Relaxed structures from a DFT study of these cases:
- H2O adsorbed on a full inhibitor layer of ethanethiol (bound by EtSH → C2H5S* + ½ H2; 6.1 per nm²) on bare Cu(111)
- the reaction C2H5S* + H2O → EtSH + OH* at a full inhibitor layer of ethanethiol (bound by EtSH → C2H5S* + ½ H2; 6.1 per nm²) on bare Cu(111)

They can include metastable forms and reference structures, such as a clean host or a free molecule. Learned potentials proposed many of the starting structures, and made any amorphous part.

A slab (C18Cu108H47OS9), relaxed in r2SCAN+rVV10 with the first 54 atoms held:
183
Lattice="13.0813 0 0 -6.5407 11.3288 0 0 0 27.5" pbc="T T F"
Cu 2.907 0 6
Cu 7.267 0 6
Cu 11.628 0 6
Cu 0.727 1.259 6
Cu 5.087 1.259 6
Cu 9.448 1.259 6
Cu -1.454 2.518 6
Cu 2.907 2.518 6
Cu 7.267 2.518 6
Cu 0.727 3.776 6
Cu 5.087 3.776 6
Cu 9.448 3.776 6
Cu -1.454 5.035 6
Cu 2.907 5.035 6
Cu 7.267 5.035 6
Cu -3.634 6.294 6
Cu 0.727 6.294 6
Cu 5.087 6.294 6
Cu -1.454 7.553 6
Cu 2.907 7.553 6
Cu 7.267 7.553 6
Cu -3.634 8.811 6
Cu 0.727 8.811 6
Cu 5.087 8.811 6
Cu -5.814 10.07 6
Cu -1.453 10.07 6
Cu 2.907 10.07 6
Cu 1.454 0 8.055
Cu 5.814 0 8.055
Cu 10.174 0 8.055
Cu -0.727 1.259 8.055
Cu 3.634 1.259 8.055
Cu 7.994 1.259 8.055
Cu 1.454 2.518 8.055
Cu 5.814 2.518 8.055
Cu 10.174 2.518 8.055
Cu -0.727 3.776 8.055
Cu 3.634 3.776 8.055
Cu 7.994 3.776 8.055
Cu -2.907 5.035 8.055
Cu 1.454 5.035 8.055
Cu 5.814 5.035 8.055
Cu -0.727 6.294 8.055
Cu 3.634 6.294 8.055
Cu 7.994 6.294 8.055
Cu -2.907 7.553 8.055
Cu 1.454 7.553 8.055
Cu 5.814 7.553 8.055
Cu -5.087 8.811 8.055
Cu -0.727 8.811 8.055
Cu 3.634 8.811 8.055
Cu -2.907 10.07 8.055
Cu 1.454 10.07 8.055
Cu 5.814 10.07 8.055
Cu 2.172 1.249 10.131
Cu 6.517 1.241 10.13
Cu 10.899 1.261 10.118
Cu -0.001 2.518 10.095
Cu 4.355 2.513 10.093
Cu 8.71 2.52 10.079
Cu 6.537 3.745 10.095
Cu -2.171 3.771 10.121
Cu 2.182 3.758 10.097
Cu -0.001 5.035 10.12
Cu 4.351 5.026 10.132
Cu 8.699 5.017 10.13
Cu -2.19 6.296 10.079
Cu 2.179 6.295 10.092
Cu 6.535 6.288 10.093
Cu 0.008 7.547 10.12
Cu 4.363 7.535 10.097
Cu 8.718 7.52 10.095
Cu -2.203 8.792 10.13
Cu 2.179 8.812 10.119
Cu 6.532 8.803 10.132
Cu -4.366 10.066 10.095
Cu -0.01 10.072 10.078
Cu 4.358 10.07 10.09
Cu -2.183 11.296 10.095
Cu 2.188 11.324 10.119
Cu 6.543 11.312 10.098
Cu 5.062 1.221 12.144
Cu 0.749 1.269 12.143
Cu 9.462 1.297 12.142
Cu 5.093 3.728 12.139
Cu 0.739 3.757 12.134
Cu 9.468 3.772 12.143
Cu 2.919 5.045 12.139
Cu 7.249 4.996 12.143
Cu -1.436 5.073 12.144
Cu -1.432 7.548 12.144
Cu 2.919 7.534 12.129
Cu 7.272 7.5 12.136
Cu -3.654 8.773 12.143
Cu 0.744 8.85 12.143
Cu 5.1 8.823 12.14
Cu -3.624 11.279 12.141
Cu 0.744 11.325 12.144
Cu 5.094 11.312 12.125
Cu 7.219 2.456 12.159
Cu -1.434 2.604 12.175
Cu 2.917 2.569 12.158
Cu 9.404 6.233 12.159
Cu 5.091 6.345 12.158
Cu 0.752 6.382 12.171
Cu -1.499 10.009 12.157
Cu -5.81 10.124 12.159
Cu 2.928 10.159 12.171
S -0.71 1.315 13.906
S 8.613 2.493 13.949
S 1.436 5.08 13.916
S 5.777 5.128 13.939
S -5.134 8.893 13.934
S 3.62 8.862 13.913
S 3.567 1.353 13.952
S -2.288 6.269 13.952
S -0.112 10.039 13.95
H 8.372 0.354 15.021
H 10.537 4.139 15.034
H -0.344 7.907 15.037
H 5.638 0.946 15.116
H 5.243 2.679 15.061
H 3.178 6.179 15.143
H 7.48 6.41 15.053
H -3.428 10.165 15.056
H 10.021 0.995 15.193
H 0.883 2.536 15.214
H 7.762 4.661 15.208
H -0.89 4.767 15.204
H -3.164 8.414 15.222
H 1.296 8.566 15.218
H 5.314 10.008 15.163
C 8.959 1.241 15.271
C 4.843 1.681 15.257
H 3.261 4.422 15.333
C -1.95 5.022 15.281
C 7.011 5.451 15.286
H 5.456 8.254 15.336
C 0.232 8.802 15.286
C -3.908 9.211 15.287
H 1.069 0.791 15.429
C 0.342 1.606 15.404
C 2.589 5.282 15.351
C 4.755 9.09 15.358
C 4.212 1.567 16.632
C 8.597 1.81 16.628
H -1.238 2.483 16.588
C 1.813 5.389 16.648
C 6.324 5.452 16.637
C -2.306 5.599 16.635
H 1.11 6.226 16.617
C -4.611 9.224 16.631
C 3.965 9.154 16.648
C -0.147 9.377 16.636
H 3.26 9.988 16.637
C -0.511 1.669 16.653
H 7.535 2.063 16.677
H 3.392 2.281 16.749
H -3.367 5.858 16.686
H 5.562 6.233 16.698
H -1.213 9.609 16.679
H -5.375 10.007 16.664
H 3.815 0.559 16.784
H 12.017 0.738 16.803
H 9.169 2.714 16.846
H 5.838 4.493 16.834
H -1.728 6.502 16.846
H 3.397 8.235 16.814
H 7.976 8.271 16.833
H 0.408 10.294 16.846
H 1.245 4.478 16.853
H 8.812 1.078 17.414
H 4.957 1.76 17.411
H -2.094 4.871 17.425
H 7.056 5.626 17.432
H 0.079 8.657 17.429
H -3.884 9.397 17.432
H 0.117 1.83 17.534
H 2.503 5.554 17.482
H 4.643 9.291 17.497
H -4.837 11.163 18.461
H 2.659 0.996 18.63
O 1.909 0.565 19.051

A slab (C18Cu108H45S9), relaxed in r2SCAN+rVV10 with the first 54 atoms held:
180
Lattice="13.0813 0 0 -6.5407 11.3288 0 0 0 27.5" pbc="T T F"
Cu 2.907 0 6
Cu 7.267 0 6
Cu 11.628 0 6
Cu 0.727 1.259 6
Cu 5.087 1.259 6
Cu 9.448 1.259 6
Cu -1.454 2.518 6
Cu 2.907 2.518 6
Cu 7.267 2.518 6
Cu 0.727 3.776 6
Cu 5.087 3.776 6
Cu 9.448 3.776 6
Cu -1.454 5.035 6
Cu 2.907 5.035 6
Cu 7.267 5.035 6
Cu -3.634 6.294 6
Cu 0.727 6.294 6
Cu 5.087 6.294 6
Cu -1.454 7.553 6
Cu 2.907 7.553 6
Cu 7.267 7.553 6
Cu -3.634 8.811 6
Cu 0.727 8.811 6
Cu 5.087 8.811 6
Cu -5.814 10.07 6
Cu -1.453 10.07 6
Cu 2.907 10.07 6
Cu 1.454 0 8.055
Cu 5.814 0 8.055
Cu 10.174 0 8.055
Cu -0.727 1.259 8.055
Cu 3.634 1.259 8.055
Cu 7.994 1.259 8.055
Cu 1.454 2.518 8.055
Cu 5.814 2.518 8.055
Cu 10.174 2.518 8.055
Cu -0.727 3.776 8.055
Cu 3.634 3.776 8.055
Cu 7.994 3.776 8.055
Cu -2.907 5.035 8.055
Cu 1.454 5.035 8.055
Cu 5.814 5.035 8.055
Cu -0.727 6.294 8.055
Cu 3.634 6.294 8.055
Cu 7.994 6.294 8.055
Cu -2.907 7.553 8.055
Cu 1.454 7.553 8.055
Cu 5.814 7.553 8.055
Cu -5.087 8.811 8.055
Cu -0.727 8.811 8.055
Cu 3.634 8.811 8.055
Cu -2.907 10.07 8.055
Cu 1.454 10.07 8.055
Cu 5.814 10.07 8.055
Cu 2.172 1.25 10.132
Cu 6.519 1.24 10.13
Cu 10.9 1.259 10.118
Cu -0.002 2.518 10.091
Cu 4.356 2.513 10.094
Cu 8.711 2.52 10.078
Cu 6.537 3.744 10.097
Cu -2.173 3.771 10.119
Cu 2.183 3.759 10.096
Cu -0.002 5.036 10.118
Cu 4.352 5.025 10.131
Cu 8.698 5.017 10.131
Cu -2.191 6.296 10.079
Cu 2.179 6.295 10.093
Cu 6.536 6.289 10.094
Cu 0.008 7.546 10.121
Cu 4.363 7.535 10.095
Cu 8.717 7.521 10.096
Cu -2.203 8.793 10.13
Cu 2.178 8.812 10.119
Cu 6.532 8.803 10.133
Cu -4.366 10.066 10.095
Cu -0.011 10.072 10.079
Cu 4.36 10.072 10.092
Cu -2.184 11.297 10.096
Cu 2.189 11.323 10.119
Cu 6.544 11.311 10.096
Cu 5.069 1.221 12.143
Cu 0.74 1.27 12.137
Cu 9.466 1.296 12.141
Cu 5.094 3.726 12.142
Cu 0.736 3.758 12.127
Cu 9.467 3.772 12.143
Cu 2.922 5.045 12.14
Cu 7.246 4.998 12.146
Cu -1.437 5.072 12.143
Cu -1.433 7.547 12.144
Cu 2.919 7.533 12.13
Cu 7.273 7.504 12.14
Cu -3.653 8.774 12.144
Cu 0.744 8.848 12.143
Cu 5.096 8.822 12.139
Cu -3.628 11.28 12.142
Cu 0.748 11.324 12.144
Cu 5.099 11.311 12.131
Cu 7.224 2.458 12.159
Cu -1.43 2.604 12.171
Cu 2.911 2.57 12.156
Cu 9.401 6.233 12.16
Cu 5.094 6.345 12.155
Cu 0.749 6.379 12.174
Cu -1.499 10.01 12.158
Cu -5.811 10.123 12.159
Cu 2.931 10.157 12.171
S -0.736 1.299 13.915
S 3.594 1.353 13.937
S 1.453 5.08 13.913
S 5.756 5.127 13.942
S -5.125 8.906 13.939
S 3.607 8.851 13.916
S -0.108 10.039 13.95
S 8.617 2.483 13.95
S -2.288 6.265 13.951
H 8.368 0.351 15.032
H 10.55 4.129 15.028
H -0.37 7.915 15.042
H 5.308 2.619 15.055
H 7.468 6.4 15.056
H 5.345 9.953 15.148
H -3.427 10.192 15.058
H 5.573 0.868 15.209
H 10.019 0.987 15.2
H 0.99 2.405 15.158
H 7.755 4.65 15.189
H -0.884 4.772 15.203
H 3.119 6.255 15.172
H -3.138 8.444 15.205
H 1.286 8.54 15.206
H 1.103 0.649 15.315
C 8.958 1.237 15.278
C 0.416 1.496 15.35
C 4.83 1.665 15.286
C -1.946 5.017 15.277
C 7.003 5.437 15.281
H 5.444 8.195 15.318
C 0.227 8.797 15.283
C 4.765 9.049 15.347
C -3.892 9.23 15.287
H 3.287 4.505 15.352
C 2.572 5.329 15.366
C -0.36 1.563 16.649
C 4.139 1.671 16.635
C 8.6 1.813 16.633
H -1.051 2.409 16.649
C 6.327 5.421 16.638
C -2.312 5.588 16.633
H 1.049 6.204 16.628
C 3.991 9.134 16.646
C -4.579 9.222 16.638
C -0.125 9.383 16.636
H 3.307 9.986 16.64
H 7.539 2.069 16.684
H 3.389 2.464 16.696
C 1.772 5.385 16.651
H 9.706 5.834 16.681
H 5.564 6.199 16.714
H -1.186 9.642 16.688
H -5.345 9.999 16.701
H 3.638 0.719 16.827
H 12.139 0.653 16.812
H 9.176 2.717 16.845
H 1.224 4.455 16.819
H 5.846 4.458 16.828
H -1.745 6.497 16.847
H 3.401 8.23 16.819
H 8.021 8.259 16.83
H 0.453 10.286 16.84
H 8.814 1.083 17.421
H 4.872 1.833 17.432
H -2.093 4.859 17.42
H 7.066 5.589 17.428
H 0.089 8.658 17.428
H -3.847 9.398 17.432
H 0.329 1.681 17.491
H 2.442 5.543 17.502
H 4.682 9.254 17.487

A slab (C16Cu108H41OS8), relaxed in r2SCAN+rVV10 with the first 54 atoms held:
174
Lattice="13.0813 0 0 -6.5407 11.3288 0 0 0 27.5" pbc="T T F"
Cu 2.907 0 6
Cu 7.267 0 6
Cu 11.628 0 6
Cu 0.727 1.259 6
Cu 5.087 1.259 6
Cu 9.448 1.259 6
Cu -1.454 2.518 6
Cu 2.907 2.518 6
Cu 7.267 2.518 6
Cu 0.727 3.776 6
Cu 5.087 3.776 6
Cu 9.448 3.776 6
Cu -1.454 5.035 6
Cu 2.907 5.035 6
Cu 7.267 5.035 6
Cu -3.634 6.294 6
Cu 0.727 6.294 6
Cu 5.087 6.294 6
Cu -1.454 7.553 6
Cu 2.907 7.553 6
Cu 7.267 7.553 6
Cu -3.634 8.811 6
Cu 0.727 8.811 6
Cu 5.087 8.811 6
Cu -5.814 10.07 6
Cu -1.453 10.07 6
Cu 2.907 10.07 6
Cu 1.454 0 8.055
Cu 5.814 0 8.055
Cu 10.174 0 8.055
Cu -0.727 1.259 8.055
Cu 3.634 1.259 8.055
Cu 7.994 1.259 8.055
Cu 1.454 2.518 8.055
Cu 5.814 2.518 8.055
Cu 10.174 2.518 8.055
Cu -0.727 3.776 8.055
Cu 3.634 3.776 8.055
Cu 7.994 3.776 8.055
Cu -2.907 5.035 8.055
Cu 1.454 5.035 8.055
Cu 5.814 5.035 8.055
Cu -0.727 6.294 8.055
Cu 3.634 6.294 8.055
Cu 7.994 6.294 8.055
Cu -2.907 7.553 8.055
Cu 1.454 7.553 8.055
Cu 5.814 7.553 8.055
Cu -5.087 8.811 8.055
Cu -0.727 8.811 8.055
Cu 3.634 8.811 8.055
Cu -2.907 10.07 8.055
Cu 1.454 10.07 8.055
Cu 5.814 10.07 8.055
Cu 8.709 0.005 10.101
Cu 6.511 1.234 10.138
Cu 2.171 1.252 10.129
Cu 10.903 1.26 10.118
Cu 0.004 2.519 10.093
Cu 4.357 2.508 10.099
Cu 8.709 2.514 10.085
Cu 6.536 3.746 10.096
Cu -2.175 3.772 10.116
Cu 2.181 3.762 10.098
Cu -0.007 5.036 10.114
Cu 4.351 5.02 10.136
Cu 8.697 5.012 10.132
Cu -2.194 6.29 10.075
Cu 2.182 6.295 10.079
Cu 6.538 6.294 10.108
Cu 4.353 7.531 10.1
Cu 8.707 7.508 10.106
Cu 0.004 7.56 10.131
Cu -2.199 8.791 10.105
Cu 2.155 8.813 10.1
Cu 6.553 8.794 10.091
Cu 0.002 10.05 10.133
Cu -4.371 10.073 10.1
Cu 4.366 10.076 10.085
Cu -2.181 11.298 10.095
Cu 6.544 11.303 10.107
Cu 0.728 1.247 12.138
Cu 9.461 1.269 12.147
Cu -1.44 2.61 12.148
Cu 2.897 2.575 12.144
Cu 0.728 3.747 12.14
Cu 5.079 3.725 12.139
Cu 9.456 3.766 12.143
Cu 7.242 5.008 12.141
Cu -1.455 5.074 12.147
Cu 2.894 5.062 12.143
Cu 0.737 6.355 12.117
Cu -1.441 7.546 12.134
Cu 2.974 7.599 12.105
Cu -3.655 8.771 12.092
Cu 5.101 8.834 12.065
Cu -1.506 9.98 12.145
Cu 2.951 10.117 12.077
Cu -3.637 11.26 12.143
Cu 5.047 1.221 12.163
Cu 7.209 2.458 12.154
Cu 9.393 6.244 12.172
Cu 5.077 6.37 12.16
Cu 7.28 7.536 12.201
Cu -5.798 10.077 12.18
Cu 0.766 11.315 12.173
Cu 5.083 11.274 12.165
Cu 0.76 8.847 12.323
O 2.173 8.253 13.731
S 12.283 1.306 13.882
S 3.505 1.38 13.935
S 8.601 2.47 13.937
S 1.338 5.022 13.932
S 5.733 5.109 13.901
S -2.298 6.275 13.958
S -0.301 10.335 13.983
S 7.257 8.864 14.071
H 1.84 7.483 14.213
H -3.869 10.021 14.9
H 10.43 4.155 15.039
H 7.5 6.282 15.019
H -3.647 8.263 14.957
H 8.307 0.368 15.053
H -0.332 8.187 15.079
H 9.96 0.99 15.248
H 5.5 1.096 15.231
H 0.952 2.269 15.192
H 5.016 2.803 15.152
H 3.101 4.011 15.209
H 3.247 5.769 15.203
C -4.346 9.075 15.168
H 0.968 0.501 15.285
C 8.901 1.25 15.298
C 0.33 1.385 15.342
C 4.658 1.785 15.329
H 7.586 4.526 15.299
H -0.988 4.742 15.257
C 2.548 4.942 15.335
C -2.043 5.023 15.301
C 6.924 5.395 15.29
C -0.005 9.179 15.399
H 1.072 9.164 15.563
H -1.844 9.701 16.404
C -0.466 1.442 16.628
C 8.515 1.85 16.635
H -1.121 2.316 16.647
C -2.427 5.616 16.642
C 6.176 5.573 16.595
H 5.534 6.456 16.559
C -4.795 9.058 16.618
C -0.774 9.657 16.613
H 11.997 0.55 16.748
C 3.952 1.63 16.66
H 7.458 2.125 16.653
H 3.103 2.311 16.749
C 1.818 5.012 16.66
H 1.244 5.938 16.745
H 9.599 5.896 16.662
H 3.581 0.612 16.793
H 1.125 4.175 16.779
H 5.553 4.703 16.818
H -5.497 9.869 16.826
H 9.101 2.747 16.853
H -1.837 6.509 16.863
H 7.788 8.118 16.864
H -0.448 10.652 16.925
H -3.935 9.169 17.285
H 8.695 1.126 17.435
H -2.251 4.887 17.439
H 6.886 5.699 17.419
H 0.213 1.503 17.484
H 4.647 1.846 17.479
H 2.537 4.981 17.485
H -0.615 8.971 17.451

A slab (C16Cu108H41OS8), relaxed in r2SCAN+rVV10 with the first 54 atoms held:
174
Lattice="13.0813 0 0 -6.5407 11.3288 0 0 0 27.5" pbc="T T F"
Cu 2.907 0 6
Cu 7.267 0 6
Cu 11.628 0 6
Cu 0.727 1.259 6
Cu 5.087 1.259 6
Cu 9.448 1.259 6
Cu -1.454 2.518 6
Cu 2.907 2.518 6
Cu 7.267 2.518 6
Cu 0.727 3.776 6
Cu 5.087 3.776 6
Cu 9.448 3.776 6
Cu -1.454 5.035 6
Cu 2.907 5.035 6
Cu 7.267 5.035 6
Cu -3.634 6.294 6
Cu 0.727 6.294 6
Cu 5.087 6.294 6
Cu -1.454 7.552 6
Cu 2.907 7.552 6
Cu 7.267 7.552 6
Cu -3.634 8.811 6
Cu 0.727 8.811 6
Cu 5.087 8.811 6
Cu -5.814 10.07 6
Cu -1.454 10.07 6
Cu 2.907 10.07 6
Cu 1.454 0 8.056
Cu 5.814 0 8.056
Cu 10.174 0 8.056
Cu -0.727 1.259 8.056
Cu 3.634 1.259 8.056
Cu 7.994 1.259 8.056
Cu 1.454 2.518 8.056
Cu 5.814 2.518 8.056
Cu 10.174 2.518 8.056
Cu -0.727 3.776 8.056
Cu 3.634 3.776 8.056
Cu 7.994 3.776 8.056
Cu -2.907 5.035 8.056
Cu 1.454 5.035 8.056
Cu 5.814 5.035 8.056
Cu -0.727 6.294 8.056
Cu 3.634 6.294 8.056
Cu 7.994 6.294 8.056
Cu -2.907 7.552 8.056
Cu 1.454 7.552 8.056
Cu 5.814 7.552 8.056
Cu -5.087 8.811 8.056
Cu -0.727 8.811 8.056
Cu 3.634 8.811 8.056
Cu -2.907 10.07 8.056
Cu 1.454 10.07 8.056
Cu 5.814 10.07 8.056
Cu 6.521 1.241 10.132
Cu 2.173 1.251 10.134
Cu 10.902 1.259 10.113
Cu 0.004 2.515 10.094
Cu 4.356 2.511 10.099
Cu 8.711 2.517 10.081
Cu 6.538 3.746 10.098
Cu -2.172 3.771 10.115
Cu 2.185 3.757 10.104
Cu -0.002 5.028 10.12
Cu 4.352 5.021 10.129
Cu 8.698 5.016 10.132
Cu -2.192 6.291 10.078
Cu 2.183 6.298 10.101
Cu 6.541 6.298 10.106
Cu 0.005 7.543 10.11
Cu 4.357 7.535 10.106
Cu 8.708 7.512 10.105
Cu -2.191 8.792 10.107
Cu 2.176 8.81 10.11
Cu 6.53 8.796 10.121
Cu -4.372 10.068 10.095
Cu -0.014 10.077 10.076
Cu 4.358 10.072 10.102
Cu -2.183 11.299 10.092
Cu 2.188 11.319 10.125
Cu 6.546 11.301 10.1
Cu 0.731 1.247 12.142
Cu 5.067 1.214 12.142
Cu 9.464 1.288 12.143
Cu 0.74 3.741 12.146
Cu 5.091 3.718 12.145
Cu 9.464 3.777 12.136
Cu 2.913 5.045 12.144
Cu 7.246 5.008 12.145
Cu -1.442 5.075 12.144
Cu 5.09 6.34 12.138
Cu -1.445 7.548 12.137
Cu -3.643 8.772 12.085
Cu 0.721 8.843 12.11
Cu 5.12 8.819 12.113
Cu -3.633 11.259 12.142
Cu 5.098 11.303 12.127
Cu 7.219 2.46 12.158
Cu -1.432 2.612 12.152
Cu 2.91 2.555 12.167
Cu 9.4 6.246 12.175
Cu 0.737 6.377 12.152
Cu 2.89 7.528 12.151
Cu 7.292 7.535 12.206
Cu -1.506 10.005 12.162
Cu -5.787 10.076 12.182
Cu 2.907 10.148 12.174
Cu 0.744 11.319 12.156
O 3.654 8.822 13.511
S 3.591 1.309 13.937
S 12.257 1.284 13.897
S 8.613 2.477 13.938
S 1.407 5.052 13.908
S 5.712 5.113 13.921
S -0.07 10.018 13.946
S -2.285 6.252 13.965
S 7.268 8.866 14.087
H 4.013 8.845 14.406
H 0.065 7.791 14.873
H -3.621 8.244 14.914
H -3.828 10.003 14.873
H 10.484 4.114 15.025
H 7.502 6.29 15.005
H 8.275 0.386 15.069
H 5.64 0.906 15.133
H 5.222 2.634 15.105
C -4.307 9.061 15.149
H 0.984 0.423 15.218
H 1.004 2.191 15.152
H 7.637 4.53 15.225
H -0.935 4.71 15.213
H 1.525 8.741 15.214
C 0.433 8.76 15.216
H 9.944 0.977 15.253
C 0.368 1.319 15.309
C 8.89 1.258 15.305
C 4.833 1.628 15.279
H 3.174 4.149 15.259
C -1.99 4.984 15.284
C 6.956 5.382 15.267
H 3.176 5.914 15.284
C 2.541 5.031 15.371
H -1.239 9.157 16.519
C -0.38 1.374 16.625
C 4.177 1.475 16.636
C 8.524 1.878 16.638
C 6.26 5.499 16.608
C -2.347 5.554 16.641
H 5.598 6.368 16.632
C -4.704 9.04 16.613
C -0.148 9.141 16.563
H 7.471 2.169 16.661
H -1.017 2.26 16.679
H 1.116 4.125 16.727
C 1.743 5.017 16.659
H 9.678 5.831 16.687
H 1.094 5.892 16.729
H 3.777 0.467 16.767
H 12.07 0.493 16.756
H 3.355 2.183 16.765
H 9.124 2.768 16.841
H 5.664 4.609 16.825
H -1.756 6.446 16.864
H 7.884 8.101 16.875
H -5.389 9.857 16.852
H 0.194 10.129 16.879
H -3.816 9.143 17.245
H 0.155 8.415 17.325
H 8.698 1.161 17.446
H 4.909 1.655 17.43
H -2.153 4.814 17.424
H 7 5.612 17.405
H 0.33 1.411 17.457
H 2.421 5.023 17.518
